Relaxed structures: amorphous SiO2/HfO2 with an oxide layer of 50% Ge and 50% V

Each slab has the added oxide between SiO2 below and HfO2 above. Learned potentials melted, quenched and relaxed it. DFT then relaxed only its middle, for up to 12 steps.

A slab (Ge4Hf24O114Si24V4), relaxed in r2SCAN:
170
Lattice="10.5 0 0 0 10.5 0 0 0 29" pbc="T T F"
O 5.545 3.432 5.033
O 0.218 3.483 5.028
O 7.656 1.917 5.102
O 2.867 2.865 5.067
O 0.972 0.906 5.165
O 0.403 8.743 5.222
O 8.999 10.304 5.221
O 10.279 6.094 5.339
O 8.203 4.44 5.438
Si 1.363 2.436 5.555
Si 7.058 3.302 5.65
Si 0.024 10.211 5.743
Si 9.795 4.607 5.789
O 2.228 7.192 5.751
Si 4.264 2.882 5.913
Si 7.805 0.562 5.967
Si 0.621 7.326 5.962
O 6.435 10.212 5.963
O 4.045 9.175 6.212
O 4.459 1.349 6.441
Si 5.028 10.358 6.745
Si 3.308 7.849 6.76
O 4.31 6.599 7.05
O 1.403 2.57 7.177
O 6.815 3.069 7.221
O 4.238 3.925 7.17
O 10.083 4.404 7.4
O 0.079 10.281 7.381
O 8.265 0.832 7.512
O 0.199 7.421 7.546
O 2.075 5.135 7.582
Si 3.682 5.298 7.804
Si 1.043 3.939 7.977
O 2.537 8.238 8.149
O 5.268 10.115 8.324
Si 9.358 0.05 8.433
Si 6.547 3.166 8.82
Si 1.135 7.823 8.8
O 8.604 9.225 8.881
O 6.774 4.748 9.054
O 5.126 2.478 9.323
O 4.073 5.424 9.359
O 9.927 1 9.604
O 0.713 3.852 9.552
O 0.617 9.024 9.747
O 1.368 6.598 9.818
O 7.773 7.063 9.824
Si 5.151 9.467 9.821
O 7.575 2.523 9.941
O 4.603 7.949 10.02
Si 8 8.597 10.224
Si 7.379 5.588 10.293
O 4.198 0.117 10.486
O 6.622 9.398 10.529
Si 4.518 6.404 10.578
Si 4.598 1.685 10.659
O 8.802 4.868 10.772
Si 10.334 4.214 10.889
Si 9.975 1.202 11.21
O 5.97 5.864 11.174
Si 0.207 9.015 11.329
O 3.404 2.506 11.405
Si 1.657 6.484 11.425
O 9.111 8.671 11.406
Si 7.395 2.067 11.496
O 10.294 2.739 11.603
O 3.272 6.325 11.641
O 5.862 1.602 11.681
O 8.472 0.905 11.755
O 0.728 5.21 11.809
O 0.421 0.046 11.859
O 1.114 7.899 12.05
O 7.552 3.102 12.772
Ge 3.307 2.671 13.154
O 2.908 1.073 13.725
O 4.872 3.244 13.706
O 2.376 3.982 13.773
V 6.412 2.586 14.073
O 6.379 0.93 14.305
O 1.491 6.557 14.316
O 2.985 8.863 14.524
O 0.211 8.915 14.936
Ge 3.087 0.009 15.086
O 10.296 1.853 15.178
V 1.617 7.894 15.189
Ge 2.569 4.589 15.439
O 6.593 2.937 15.703
O 0.798 4.603 15.758
Hf 10.231 0.036 15.977
O 3.418 5.969 16.027
O 4.478 0.222 16.12
V 10.274 3.311 16.149
O 8.199 10.386 16.34
O 1.923 0.171 16.423
Hf 6.426 0.966 16.437
O 3.113 3.231 16.437
O 8.724 3.874 16.378
O 8.298 6.955 16.481
O 1.749 7.646 16.921
O 0.077 2.907 17.791
O 10.164 0.529 17.877
Hf 3.277 6.689 17.948
O 4.873 1.963 17.974
O 4.691 4.942 18.03
V 8.668 6.93 17.997
O 6.126 10.239 18.009
Hf 3.499 0.194 18.112
O 7.686 1.766 18.149
O 9.891 5.504 18.124
O 9.756 8.505 18.056
Ge 3.577 3.425 18.2
O 4.045 8.629 18.202
Hf 8.569 3.719 18.481
Hf 8.325 10.097 18.518
O 2.31 4.762 18.64
O 7.503 5.517 18.607
O 2.492 2.016 18.798
O 7.422 8.128 18.812
O 1.814 10.194 19.253
Hf 0.631 1.481 19.376
O 1.877 7.075 19.498
Hf 6.099 1.621 19.646
Hf 5.828 5.063 19.647
Hf 0.672 5.374 19.641
Hf 0.586 8.632 19.612
Hf 5.67 8.833 19.554
O 7.105 3.423 19.901
O 4.496 0.072 20.016
O 4.514 3.417 20.046
O 9.995 3.459 20.035
O 4.86 6.895 19.966
O 9.815 10.372 20.117
O 9.87 6.962 20.162
O 7.148 10.439 20.171
O 0.494 1.693 21.724
O 5.743 1.692 21.722
O 0.496 5.194 21.725
O 5.746 5.194 21.724
O 0.495 8.692 21.724
O 5.746 8.692 21.725
O 3.217 1.691 21.918
O 8.467 1.69 21.918
O 3.216 5.189 21.919
O 8.468 5.19 21.919
O 3.218 8.688 21.919
O 8.467 8.69 21.919
Hf 4.331 3.439 22.207
Hf 9.582 3.439 22.207
Hf 4.332 6.94 22.209
Hf 9.581 6.941 22.208
Hf 4.33 10.44 22.207
Hf 9.581 10.44 22.206
Hf 1.745 1.688 23.308
Hf 6.994 1.688 23.308
Hf 1.745 5.188 23.31
Hf 6.996 5.188 23.309
Hf 1.746 8.687 23.309
Hf 6.995 8.688 23.308
O 0.449 3.442 23.682
O 2.891 3.438 23.733
O 5.7 3.442 23.679
O 8.141 3.438 23.732
O 0.449 6.944 23.684
O 2.89 6.936 23.732
O 5.699 6.942 23.683
O 8.14 6.938 23.731
O 0.449 10.442 23.681
O 2.891 10.438 23.73
O 5.699 10.444 23.68
O 8.141 10.438 23.73

A slab (Ge4Hf24O114Si24V4), relaxed in r2SCAN:
170
Lattice="10.5 0 0 0 10.5 0 0 0 29" pbc="T T F"
O 1.528 5.65 5.004
O 10.086 7.745 5.103
O 4.692 8.739 5.144
O 2.357 2.89 5.205
O 7.409 8.107 5.191
O 2.846 0.21 5.252
O 0.362 1.265 5.279
O 3.949 4.829 5.628
O 2.122 8.178 5.623
Si 0.961 7.053 5.685
O 8.904 10.155 5.672
Si 1.901 1.433 5.767
Si 2.369 4.428 5.758
Si 8.849 8.543 5.824
O 8.444 2.309 5.904
O 6.804 4.389 5.917
Si 3.306 9.261 5.851
Si 5.981 8.136 5.955
Si 9.491 1.085 6.124
Si 5.364 5.053 6.398
O 5.612 6.641 6.438
Si 8.04 3.655 6.728
O 9.398 4.539 6.979
O 1.598 4.3 7.214
O 0.579 6.617 7.202
O 6.166 9.104 7.262
O 1.927 1.31 7.4
O 8.875 8.168 7.398
O 3.611 9.394 7.45
O 9.86 1.13 7.711
Si 0.256 5.11 7.717
O 5.057 4.369 7.829
O 7.438 3.297 8.205
Si 4.966 9.235 8.341
Si 0.757 1.27 8.516
Si 6.057 3.76 8.922
Si 8.779 8.256 9.014
O 4.83 7.823 9.145
O 0.086 5.115 9.331
O 0.972 10.347 9.279
O 5.132 10.454 9.341
O 7.819 7.026 9.421
O 0.924 2.382 9.636
O 5.224 2.557 9.554
O 10.263 8.027 9.614
O 2.348 8.13 9.828
O 8.273 9.62 9.758
O 6.374 4.873 10.012
Si 0.993 8.956 10.059
Si 5.45 1.185 10.325
Si 3.755 7.551 10.328
Si 7.344 6.005 10.582
O 6.992 1.143 10.783
O 3.636 6.016 10.767
Si 10.226 5.138 10.928
O 2.786 3.685 10.993
Si 1.426 2.827 11.105
O 8.65 5.279 11.176
Si 7.786 10.285 11.175
O 4.43 1.133 11.563
O 0.208 3.743 11.632
O 4.304 8.334 11.62
O 6.5 6.756 11.711
O 0.926 9.306 11.657
O 0.483 6.311 11.766
Si 3.439 4.872 11.878
O 6.694 9.328 11.866
O 1.849 1.619 12.111
O 8.889 0.14 12.292
Si 5.776 8.084 12.262
O 4.863 4.378 12.522
Si 3.308 1.181 12.697
O 2.502 5.179 13.175
V 1.604 9.342 13.238
O 3.119 10.194 13.303
Ge 1.085 6.184 13.427
O 1.89 7.751 13.76
O 5.526 7.901 13.816
O 3.867 2.136 13.899
O 9.235 8.43 13.934
V 5.159 3.408 13.979
Ge 8.864 10.127 14.007
O 6.653 2.679 14.179
O 0.575 10.139 14.248
O 10.489 6.025 14.724
O 7.142 10.115 14.708
O 9.175 1.104 14.994
Ge 6.352 8.55 15.188
O 4.671 4.002 15.412
O 2.04 1.236 15.711
Hf 9.38 7.465 15.732
O 7.44 7.325 15.757
Hf 7.357 1.637 15.921
O 5.383 1.302 16.343
Hf 3.569 2.209 16.318
O 5.128 8.957 16.299
Hf 0.347 0.478 16.355
O 1.839 3.836 16.37
O 9.333 9.448 16.379
O 8.035 3.188 16.826
O 1.846 9.405 16.986
O 10.39 2.013 17.472
O 9.889 7.458 17.699
O 7.3 0.553 17.818
O 2.781 5.837 17.8
V 1.952 4.307 17.917
Hf 5.35 10.036 17.916
O 3.547 0.727 17.978
O 3.586 3.351 17.998
O 7.638 5.507 17.974
Ge 8.789 4.186 18.105
O 10.499 4.819 18.15
O 6.822 8.547 18.509
Hf 8.788 9.357 18.457
O 0.208 10.275 18.453
V 2.164 9.55 18.605
O 3.854 8.743 18.79
Hf 0.078 1.613 19.414
O 1.694 2.918 19.385
O 8.766 2.92 19.393
O 1.583 8.12 19.426
Hf 10.477 6.612 19.465
Hf 3.417 6.827 19.48
Hf 7.2 6.762 19.472
Hf 7.045 1.752 19.614
Hf 3.638 2.004 19.581
O 5.474 2.884 19.66
O 5.415 0.346 19.912
O 5.273 6.12 19.853
O 8.93 8.024 19.905
O 1.986 0.388 19.97
O 8.771 0.372 19.987
O 8.855 5.532 20.088
O 1.804 5.643 20.056
O 0.081 1.548 21.648
O 7.084 1.549 21.65
O 0.084 6.796 21.648
O 3.583 6.797 21.645
O 7.082 6.799 21.648
O 3.582 1.547 21.65
O 0.087 4.271 21.844
O 3.585 4.27 21.845
O 7.085 4.272 21.843
O 0.089 9.521 21.846
O 3.585 9.52 21.846
O 7.085 9.522 21.844
Hf 1.838 0.135 22.135
Hf 5.335 0.136 22.135
Hf 8.837 0.135 22.133
Hf 1.836 5.385 22.132
Hf 5.335 5.385 22.131
Hf 8.836 5.385 22.13
Hf 0.085 2.799 23.233
Hf 3.585 2.8 23.235
Hf 7.086 2.8 23.233
Hf 0.086 8.049 23.232
Hf 3.585 8.047 23.232
Hf 7.084 8.049 23.232
O 1.833 1.507 23.605
O 5.335 1.507 23.605
O 8.836 1.503 23.605
O 1.837 6.756 23.602
O 5.333 6.756 23.602
O 8.834 6.753 23.602
O 1.836 3.948 23.662
O 5.336 3.947 23.659
O 8.835 3.945 23.655
O 1.836 9.197 23.664
O 5.335 9.197 23.66
O 8.836 9.193 23.656

A slab (Ge4Hf24O114Si24V4), relaxed in r2SCAN:
170
Lattice="10.5 0 0 0 10.5 0 0 0 30" pbc="T T F"
O 2.196 9.582 5.41
O 3.457 1.497 5.549
O 4.907 9.695 5.568
O 2.229 6.995 5.695
O 3.56 4.339 5.792
O 10.252 8.343 5.925
Si 3.481 10.419 5.98
Si 1.383 8.343 6.128
O 7.583 8.795 6.18
Si 3.714 2.834 6.479
Si 2.72 5.62 6.458
Si 6.082 9.27 6.645
O 10.402 2.577 6.69
O 9.355 0.16 6.765
O 1.267 4.969 6.779
Si 9.071 9.065 6.836
O 5.261 2.635 6.999
O 6.335 0.138 7.46
Si 9.438 1.567 7.546
Si 0.986 3.529 7.453
O 5.471 8.047 7.508
O 2.467 2.821 7.576
O 3.37 10.364 7.62
O 7.912 2.169 7.698
O 3.667 6.087 7.705
O 1.453 8.596 7.734
Si 6.341 1.71 7.815
O 9.073 8.654 8.424
Si 4.519 7.212 8.517
Si 2.511 9.425 8.638
O 0.241 3.894 8.827
O 10.253 1.353 8.94
O 9.43 6.233 9.165
O 3.45 8.221 9.228
O 5.909 1.891 9.364
O 5.381 6.473 9.631
Si 9.031 7.671 9.68
O 1.699 10.291 9.741
Si 10.386 5.091 9.872
Si 0.413 0.668 10.24
O 7.548 7.804 10.241
O 1.35 5.664 10.361
Si 5.579 1.43 10.85
Si 6.211 7.188 10.819
O 9.771 10.247 10.914
O 4.294 0.398 11.037
O 9.999 7.802 10.989
O 9.56 4.562 11.152
O 5.359 8.397 11.429
O 0.727 1.657 11.491
O 6.595 0.327 11.552
Ge 2.221 6.195 11.748
O 5.473 2.715 11.824
O 6.435 6.041 11.925
O 2.645 7.927 11.936
O 3.656 5.239 11.971
Si 9.833 9.059 11.986
Si 5.267 9.899 11.952
O 7.798 3.409 12.715
Si 9.161 4.258 12.69
Ge 5.064 5.656 12.932
O 8.511 9.1 12.912
Si 0.351 1.798 13.094
O 0.554 9.02 13.085
Si 6.307 3.055 13.177
O 10.294 3.308 13.337
O 1.347 6.403 13.311
Si 1.788 8.006 13.342
O 4.916 9.94 13.52
O 9.002 5.611 13.559
O 9.797 0.723 13.744
O 1.8 1.81 13.818
O 5.575 4.323 13.887
O 4.938 7.044 13.952
O 6.257 1.929 14.312
V 8.998 9.692 14.546
O 2.584 8.406 14.705
O 9.071 7.851 15.04
Hf 5.353 0.448 15.146
Si 9.055 6.252 15.05
Si 2.406 2.249 15.241
O 7.587 10.186 15.2
Ge 4.072 7.68 15.283
O 3.112 3.731 15.396
O 3.571 1.18 15.549
O 7.604 5.756 15.804
O 10.293 9.856 15.924
O 10.177 5.527 15.964
O 5.184 8.883 16.041
O 1.157 2.416 16.293
O 3.847 6.514 16.524
O 8.603 3.339 16.593
V 7.379 4.434 16.895
Hf 0.187 3.916 17.045
O 5.717 3.926 17.005
Hf 3.705 4.604 17.01
O 5.378 0.562 17.343
V 10.427 9.361 17.535
O 1.829 5.008 17.755
O 1.343 8.41 17.842
V 5.556 9.288 17.8
O 9.149 8.342 18.008
O 6.242 7.48 18.349
O 10.445 0.311 18.459
O 7.819 5.042 18.465
O 4.106 9.035 18.621
O 6.981 9.784 18.644
O 3.712 3.197 18.673
O 10.461 3.23 18.949
Hf 5.276 1.897 18.98
Hf 1.776 6.823 19.032
O 7.045 2.519 19.126
O 10.354 6.241 19.14
O 3.805 5.96 19.232
Hf 8.383 6.919 19.287
Ge 5.216 6.937 19.679
Hf 0.088 1.399 20.119
O 5.18 0.418 20.34
O 1.869 0.434 20.375
O 6.232 5.761 20.378
Hf 7.235 4.036 20.455
Hf 3.259 4.105 20.465
Hf 10.437 4.581 20.528
Hf 3.344 9.711 20.524
O 1.772 5.465 20.649
O 2.159 8.092 20.612
Hf 7.294 10.017 20.607
O 8.918 0.463 20.703
O 8.699 5.526 20.82
O 8.263 8.234 20.762
O 1.644 2.953 20.941
O 5.179 3.176 20.863
O 5.106 8.209 20.891
O 8.998 2.999 21
O 0.008 4.162 22.587
O 3.507 4.16 22.588
O 7.009 4.162 22.587
O 0.008 9.41 22.569
O 3.504 9.409 22.568
O 7.006 9.409 22.571
O 0.009 1.639 22.778
O 3.512 1.636 22.777
O 7.011 1.638 22.779
O 0.008 6.883 22.77
O 3.509 6.884 22.771
O 7.008 6.883 22.77
Hf 1.761 2.752 23.073
Hf 5.26 2.752 23.074
Hf 8.759 2.754 23.073
Hf 1.759 8.001 23.053
Hf 5.259 8 23.053
Hf 8.759 7.999 23.053
Hf 0.01 0.164 24.156
Hf 3.51 0.162 24.156
Hf 7.011 0.164 24.158
Hf 0.008 5.42 24.166
Hf 3.508 5.421 24.167
Hf 7.008 5.42 24.168
O 1.757 4.128 24.542
O 5.258 4.128 24.542
O 8.757 4.128 24.542
O 1.76 9.375 24.522
O 5.257 9.375 24.52
O 8.762 9.373 24.521
O 1.76 1.314 24.593
O 5.262 1.313 24.596
O 8.76 1.312 24.595
O 1.758 6.57 24.587
O 5.258 6.57 24.589
O 8.758 6.569 24.588

A slab (Ge4Hf24O114Si24V4), relaxed in r2SCAN:
170
Lattice="10.5 0 0 0 10.5 0 0 0 30" pbc="T T F"
O 2.8 1.732 5.401
O 3.78 4.45 5.494
O 2.109 9.531 5.633
O 5.702 6.305 5.749
O 2.849 6.98 5.826
Si 4.111 5.93 6.145
Si 3.501 2.99 6.183
O 8.087 7.658 6.219
Si 2.239 0.499 6.331
O 0.204 7.961 6.532
Si 1.842 8.138 6.475
O 8.111 5.045 6.622
Si 7.133 6.383 6.621
O 4.866 2.257 6.673
O 9.102 10.183 6.737
O 0.777 1.049 6.758
O 8.94 2.442 7.046
Si 9.228 8.556 6.989
Si 9.775 1.052 7.346
O 2.535 3.349 7.448
O 3.264 0.193 7.613
Si 8.142 3.76 7.647
O 4.159 5.885 7.769
O 6.579 3.515 7.925
O 2.259 8.384 8.044
Si 5.511 2.351 8.148
O 6.653 6.576 8.164
O 4.837 8.443 8.177
Si 3.508 9.333 8.507
Si 5.133 6.892 8.612
O 8.918 8.432 8.579
O 6.283 1.079 8.793
O 9.939 0.973 8.966
Si 2.794 3.078 9.017
O 4.367 2.756 9.216
O 8.663 4.085 9.158
O 1.894 1.737 9.486
O 2.378 4.355 9.869
Si 0.645 0.819 10.048
Si 9.234 9.173 10.04
O 3.547 9.698 10.047
O 5.022 6.705 10.192
O 0.325 9.684 10.171
O 8.024 10.257 10.216
Si 6.903 0.894 10.299
Si 7.968 3.88 10.634
O 7.54 2.309 10.787
O 6.593 4.719 10.934
O 5.623 0.439 11.225
Si 5.421 5.715 11.416
O 9.03 8.318 11.437
Si 4.297 10.031 11.425
Si 2.533 4.44 11.478
O 0.453 1.319 11.574
O 9.088 4.416 11.664
O 3.99 5.041 11.818
O 1.203 5.212 11.967
O 2.487 2.958 12.136
O 3.1 0.171 12.295
O 4.67 8.707 12.255
Si 1.213 2.142 12.75
Si 10.339 4.627 12.674
O 5.919 6.58 12.715
Si 8.757 8.838 12.97
O 7.633 9.992 13.089
O 0.14 3.176 13.317
Si 4.993 7.706 13.466
O 10.224 9.408 13.605
Si 3.058 0.351 13.91
O 10.068 5.593 13.883
O 1.754 1.308 14.039
O 6.967 2.123 13.964
O 3.723 6.819 14.033
O 8.276 7.677 13.972
O 5.035 4.162 14.208
O 4.516 0.743 14.381
Hf 6.517 0.271 14.517
O 5.447 8.62 14.754
O 2.591 9.52 14.818
Ge 6.529 3.515 14.861
V 3.923 5.295 14.944
V 0.763 9.108 14.98
O 7.696 4.818 15.157
Hf 9.029 6.419 15.256
O 0.507 7.534 15.293
O 2.486 4.347 15.389
O 7.709 10.463 16.029
O 9.352 2.715 16.223
O 4.646 5.72 16.284
O 0.134 9.917 16.332
Hf 4.289 8.965 16.522
O 6.643 3.044 16.56
O 5.097 0.208 16.928
V 8.331 3.707 16.888
O 8.907 7.855 16.863
V 2.587 3.513 16.974
O 9.167 5.339 17.128
O 1.622 2.141 17.163
O 4.138 2.914 17.219
O 2.68 7.952 17.237
Hf 8.87 9.849 17.383
O 5.512 7.994 17.685
O 2.146 4.683 18.151
Hf 4.904 1.446 18.536
O 9.887 0.79 18.593
O 8.233 3.252 18.602
Hf 8.829 6.777 18.6
O 3.284 0.034 18.707
O 6.97 5.853 18.802
Hf 2.245 6.849 18.76
O 7.103 0.761 18.917
O 4.08 5.932 18.97
Hf 1.495 1.334 19.067
O 0.245 6.432 19.095
Ge 5.55 6.908 19.067
O 8.303 8.688 19.118
Ge 8.65 1.645 19.628
O 3.182 2.449 19.586
O 5.58 3.104 19.707
O 0.523 2.868 19.767
O 2.828 8.184 20.09
Hf 7.129 4.248 20.311
Hf 3.798 4.258 20.267
O 5.837 8.028 20.35
Hf 6.991 9.673 20.338
Hf 0.125 4.627 20.376
Ge 3.379 9.796 20.439
O 5.055 0.148 20.578
O 8.809 5.612 20.622
O 1.92 0.285 20.808
O 1.983 5.335 20.75
O 8.644 0.299 20.857
O 8.602 2.908 20.885
O 5.436 5.346 20.895
O 0.08 4.337 22.447
O 3.58 4.336 22.443
O 7.08 4.335 22.445
O 0.079 9.586 22.443
O 3.581 9.584 22.444
O 7.08 9.585 22.445
O 0.08 1.613 22.641
O 3.58 1.612 22.64
O 7.081 1.613 22.641
O 0.081 6.864 22.637
O 3.58 6.863 22.641
O 7.082 6.862 22.641
Hf 1.829 0.5 22.926
Hf 5.33 0.499 22.928
Hf 8.829 0.501 22.928
Hf 8.831 5.75 22.928
Hf 1.83 5.75 22.929
Hf 5.33 5.75 22.929
Hf 0.081 3.086 24.029
Hf 3.581 3.086 24.027
Hf 7.08 3.087 24.029
Hf 0.081 8.335 24.027
Hf 3.581 8.336 24.028
Hf 7.082 8.335 24.028
O 1.833 4.38 24.401
O 5.326 4.38 24.402
O 8.827 4.382 24.403
O 1.829 9.63 24.399
O 5.33 9.63 24.401
O 8.829 9.63 24.401
O 1.829 1.939 24.451
O 5.33 1.94 24.453
O 8.831 1.941 24.453
O 1.829 7.19 24.453
O 5.331 7.19 24.453
O 8.833 7.189 24.453

A slab (Ge4Hf24O114Si24V4), relaxed in r2SCAN:
170
Lattice="10.5 0 0 0 10.5 0 0 0 30" pbc="T T F"
O 2.996 5.014 5.149
O 5.246 6.572 5.49
O 5.366 3.873 5.55
Si 4.455 5.193 5.852
O 0.257 4.085 6.114
O 7.318 8.254 6.085
Si 1.819 4.564 6.217
O 7.016 1.911 6.289
O 10.146 8.079 6.439
Si 5.887 7.631 6.575
O 3.101 0.407 6.67
O 2.465 3.141 6.738
Si 5.922 2.995 6.81
O 4.772 8.794 6.828
O 1.563 6.036 6.88
Si 8.675 8.676 6.922
O 8.685 10.321 6.971
Si 8.118 1.306 7.323
Si 0.922 7.451 7.319
O 2.119 8.527 7.256
Si 3.167 1.871 7.418
O 9.255 2.443 7.434
Si 3.418 9.474 7.403
O 4.248 5.209 7.51
O 4.739 2.2 7.566
Si 10.026 3.853 7.567
O 6.521 4.073 7.901
O 6.17 6.789 7.948
O 9.201 5.213 7.968
O 8.483 7.932 8.348
Si 5.619 5.339 8.42
O 7.323 1.287 8.738
O 0.644 3.569 8.721
O 0.328 7.123 8.813
O 2.486 1.594 8.874
Si 9.276 6.598 8.866
O 3.622 9.763 9.006
Si 1.591 2.732 9.733
O 5.292 5.211 9.962
O 9.282 0.194 10.076
Si 7.777 0.81 10.222
O 8.71 5.938 10.222
O 1.294 9.82 10.29
Si 2.892 9.565 10.412
O 0.683 1.869 10.734
O 2.35 3.802 10.714
O 6.774 10.167 10.764
Si 0.189 0.352 10.867
O 3.292 8.133 11.154
O 7.759 1.945 11.381
O 7.784 7.88 11.387
Si 5.352 4.889 11.536
Si 8.066 6.333 11.641
O 3.64 10.414 11.615
O 5.636 3.342 11.899
Si 7.016 9.143 11.985
Si 2.438 4.615 12.137
O 6.635 5.718 12.079
O 3.928 5.288 12.189
O 1.309 5.797 12.276
O 10.436 0.119 12.435
Si 3.998 8.993 12.392
Si 6.906 2.596 12.602
O 5.587 8.775 12.615
O 9.19 5.945 12.742
O 10.462 8.118 13.007
O 8.084 9.632 13.104
Si 0.152 6.513 13.171
O 7.919 3.676 13.29
Si 9.691 9.516 13.331
O 2.277 3.655 13.453
O 2.624 1.058 13.706
O 6.367 1.634 13.8
O 3.307 8.721 13.807
V 2.489 2.312 14.641
O 0.448 6.195 14.734
Ge 7.829 4.555 14.8
O 7.659 6.309 14.892
O 9.812 9.954 14.864
O 3.981 2.359 15.501
O 9.274 4.169 15.647
O 5.433 7.791 15.591
O 1.065 1.382 15.681
Hf 5.99 2.073 15.69
O 6.443 3.95 15.659
Hf 3.392 8.22 15.677
O 2.872 6.265 16.029
Ge 0.576 10.165 16.014
O 1.355 3.857 16.081
V 1.315 5.561 16.14
V 6.952 7.34 16.113
O 1.509 8.772 16.093
O 8.151 1.583 16.301
Hf 9.982 2.544 16.434
O 7.942 8.709 16.378
O 3.871 9.649 16.927
O 5.979 0.656 17.183
O 10.177 0.048 17.48
Hf 7.86 10.411 17.494
O 0.671 6.076 17.616
O 6.712 6.53 17.59
O 10.178 2.785 18.287
Ge 4.856 10.103 18.287
O 5.73 3.008 18.438
O 6.416 9.198 18.593
O 8.598 0.713 19.224
O 4.03 0.978 19.18
O 4.352 5.558 19.196
Hf 5.655 7.087 19.218
O 10.179 8.399 19.294
O 4.175 8.564 19.299
O 9.433 4.892 19.449
Hf 0.206 6.536 19.629
Hf 10.476 10.279 19.645
Ge 0.151 3.355 19.847
V 5.581 2.607 19.97
O 1.429 4.521 20.091
O 1.077 1.803 20.185
O 6.276 1.073 20.378
O 6.954 6.502 20.5
O 1.972 6.908 20.507
O 1.817 9.941 20.477
Hf 3.239 5.222 20.731
Hf 2.924 1.189 20.838
O 6.943 3.411 20.817
Hf 8.131 1.475 21.014
O 4.051 3.131 21.02
Hf 8.209 5.144 20.993
Hf 3.151 8.501 21.003
O 9.5 3.108 21.279
O 9.527 0.001 21.413
O 9.694 6.479 21.427
O 4.348 6.811 21.46
O 4.147 10.226 21.535
O 3.069 1.484 23.086
O 8.32 1.484 23.075
O 3.07 4.963 23.084
O 8.321 4.962 23.076
O 3.082 8.473 23.081
O 8.333 8.473 23.071
O 0.35 1.475 23.281
O 5.598 1.474 23.28
O 0.35 4.968 23.282
O 5.599 4.968 23.28
O 0.361 8.471 23.272
O 5.609 8.472 23.268
Hf 4.482 3.222 23.572
Hf 9.733 3.22 23.565
Hf 4.494 6.721 23.562
Hf 9.746 6.719 23.558
Hf 4.493 10.222 23.564
Hf 9.746 10.222 23.556
Hf 1.824 1.472 24.672
Hf 7.077 1.473 24.664
Hf 1.825 4.968 24.671
Hf 7.077 4.968 24.664
Hf 1.831 8.47 24.665
Hf 7.083 8.471 24.656
O 8.37 3.222 25.044
O 3.128 6.72 25.035
O 8.378 6.72 25.027
O 3.127 10.223 25.036
O 8.379 10.224 25.025
O 0.676 3.22 25.094
O 3.12 3.223 25.053
O 5.928 3.222 25.093
O 0.687 6.724 25.089
O 5.938 6.726 25.085
O 0.686 10.218 25.088
O 5.939 10.219 25.086
